Relaxed surfaces of WBa4O7 (P21)

Miller indices refer to the conventional cell with roughly a = 6.3 Å, b = 6.3 Å, c = 11.6 Å, beta = 105.9°. A slab's termination, or an adsorbate's site, needn't be the most stable one. Unless it was free, the lattice is the bulk crystal's, which may come from another functional.

A (001) slab (8 Ba, 14 O and 2 W atoms), relaxed in r2SCAN:
24
Lattice="6.3173 0 0 0 6.1984 0 0 0 25.0515" pbc="T T F"
O 0.668 3.504 7.934
Ba 4.654 2.908 8.276
Ba 1.067 5.912 8.294
O 4.859 0.171 8.429
O 2.775 0.899 10.029
O 3.581 4.492 10.036
Ba 1.386 3.063 10.307
W 4.453 6.193 10.294
O 5.402 1.692 10.587
O 6.141 5.249 10.604
O 4.051 6.085 12.189
Ba 1.392 0.211 12.546
Ba 4.535 3.31 12.506
O 1.876 2.985 12.862
O 6.103 2.15 14.447
O 0.525 4.791 14.465
Ba 4.54 6.162 14.744
W 1.474 3.094 14.757
O 2.346 1.393 15.015
O 3.151 3.998 15.023
O 1.068 3.271 16.623
Ba 4.86 2.813 16.758
Ba 1.272 6.008 16.775
O 5.259 0.405 17.118

A (11-1) slab (24 Ba, 42 O and 6 W atoms), relaxed in r2SCAN with the first 24 atoms held:
72
Lattice="8.8504 0 0 -2.1152 11.2599 0 0 0 28.0285" pbc="T T F"
O 3.433 3.224 12.249
Ba 1.155 1.501 12.332
O 1.335 10.866 12.283
Ba 5.469 1.406 12.461
Ba -1.303 8.588 12.886
Ba 3.016 8.496 13.018
O 5.068 10.15 13.121
O 3.603 5.814 13.415
O 1.308 4.368 13.542
O 7.854 1.356 13.978
W 3.139 4 14.004
Ba 7.616 3.97 13.985
O 7.378 6.495 14.181
O 5.029 3.649 14.367
O 2.592 2.268 14.642
O -1.557 10.564 14.723
W 5.42 10.928 14.846
Ba 0.969 10.963 14.891
O 5.662 0.147 15.019
O 1.633 8.518 15.12
Ba 5.282 6.383 15.569
O 5.166 9.154 15.645
Ba 0.742 6.289 15.694
O 2.917 4.674 15.78
O 7.825 2.389 7.914
O 5.629 9.783 8.164
Ba 0.691 0.547 8.433
Ba 5.835 0.67 8.417
Ba 3.197 7.98 8.714
O 0.867 9.307 8.743
Ba -1.299 7.797 8.791
O -0.889 5.03 9.139
O 5.767 3.18 9.479
Ba 3.215 3.342 9.524
O 3.346 0.618 9.595
W 7.687 3.259 9.58
O 0.743 2.9 9.948
O 3.102 5.861 9.869
O 7.479 1.235 10.254
O 2.977 9.941 10.336
W 1.058 10.157 10.465
Ba 5.482 10.017 10.698
O -0.809 10.485 10.657
O 6.278 7.575 10.812
O 0.896 8.358 11.224
Ba 0.929 5.557 11.269
O 7.496 3.712 11.443
Ba 5.325 5.378 11.429
O 7.634 4.266 16.437
O 7.742 0.413 16.611
Ba 0.753 2.333 16.693
Ba 5.603 2.25 16.689
Ba -1.519 9.4 17.269
Ba 3.299 9.266 17.445
O -1.161 6.831 17.702
O 3.169 1.922 17.758
O 5.635 5.07 18.059
O 0.619 4.883 18.238
W 7.531 4.81 18.33
Ba 3.124 4.497 18.433
O 1.216 0.458 18.52
O 0.892 9.811 18.545
O 4.991 0.31 18.567
O 7.418 3.008 18.729
W 3.099 0.408 18.902
O 3.029 6.987 18.902
O 5.513 9.325 19
Ba 7.561 0.496 19.468
Ba 0.657 7.261 19.556
Ba 5.396 7.091 19.841
O 7.524 5.528 20.044
O 3.088 0.823 20.592

A (10-1) slab (16 Ba, 28 O and 4 W atoms), relaxed in r2SCAN with the first 20 atoms held:
48
Lattice="6.1984 0 0 0 11.4568 0 0 0 27.8349" pbc="T T F"
O 1.533 2.417 11.713
O 2.929 0.117 11.883
O 3.414 6.436 12.076
Ba 3.111 8.961 12.053
O 4.271 2.421 12.158
Ba 5.999 7.046 12.498
Ba 2.899 4.41 13.387
O 1.171 9.036 13.727
Ba 0.011 2.496 13.833
O 0.315 5.021 13.81
O 6.028 11.34 14.002
O 4.633 9.04 14.173
Ba 3.3 0.372 14.559
W 6.191 9.739 15.059
O 1.964 2.535 15.576
Ba 2.905 7.793 15.73
O 4.624 2.658 15.93
O 3.242 5.048 15.954
O 0.143 8.042 16.033
O 1.524 10.433 16.058
O 0.736 8.785 7.683
O 4.425 7.736 8.251
Ba 2.935 10.192 8.618
W 6.036 8.108 9.062
O 1.794 0.953 9.549
Ba 2.976 5.994 9.641
O 0.196 6.371 9.613
O 4.55 0.943 9.804
Ba 6.134 2.969 9.805
O 3.289 3.388 9.854
O 1.339 8.755 10.231
O 5.013 9.219 10.205
W 3.098 1.707 10.773
Ba 0.187 11.119 11.385
Ba 6.037 5.247 16.275
O 4.993 10.47 16.395
W 3.116 3.258 16.921
Ba 0.177 1.042 17.301
O 3.062 1.678 17.889
O 1.57 3.956 17.911
O 4.329 4.074 18.249
O 3.293 8.134 18.218
Ba 5.974 8.614 18.515
Ba 2.948 10.657 18.539
O 0.581 10.894 19.149
Ba 2.857 6.027 19.201
O 0.336 6.227 19.624
Ba 6.169 3.952 19.821

A (100) slab (16 Ba, 28 O and 4 W atoms), relaxed in r2SCAN with the first 18 atoms held:
48
Lattice="6.1984 0 0 0 11.564 0 0 0 28.3531" pbc="T T F"
Ba 3.111 6.249 12.104
O 4.624 10.413 12.071
Ba 0.2 8.436 12.608
O 2.929 8.558 13.338
W 3.092 10.475 13.285
O 3.242 0.867 13.353
O 1.171 5.429 13.565
Ba 6.005 0.918 13.743
O 4.633 5.197 13.946
O 1.533 10.602 14.407
Ba 2.905 3.317 14.61
O 4.271 10.37 14.788
O 0.143 3.368 15
O 6.028 7.241 15.015
W 6.191 5.324 15.068
Ba 3.3 7.363 15.746
Ba 0.011 9.55 16.249
O 1.524 5.386 16.282
O 0.375 5.844 8.176
O 4.444 7.501 8.272
Ba 2.936 5.427 8.501
O 0.489 9.007 8.791
W 6.083 7.325 9.11
O 3.691 0.122 9.245
Ba 3.052 9.37 9.703
Ba 6 11.496 9.887
O 1.506 7.007 10.229
O 3.489 4.205 10.567
O 5.156 7.128 10.718
Ba 2.875 1.671 10.929
O 0.179 1.941 11.431
Ba 6.003 4.356 11.428
O 1.87 10.543 11.779
O 4.969 5.256 16.574
O 3.278 2.294 16.922
Ba 2.904 11.443 16.925
Ba 5.975 2.564 17.424
O 2.057 8.671 17.635
O 0.39 0.03 17.786
O 4.605 8.792 18.124
Ba 2.901 4.303 18.466
Ba 6.151 6.429 18.65
O 0.592 4.113 19.108
W 2.983 8.474 19.243
O 3.588 6.792 19.562
Ba 6.035 10.372 19.852
O 1.345 8.298 20.082
O 3.474 9.955 20.177
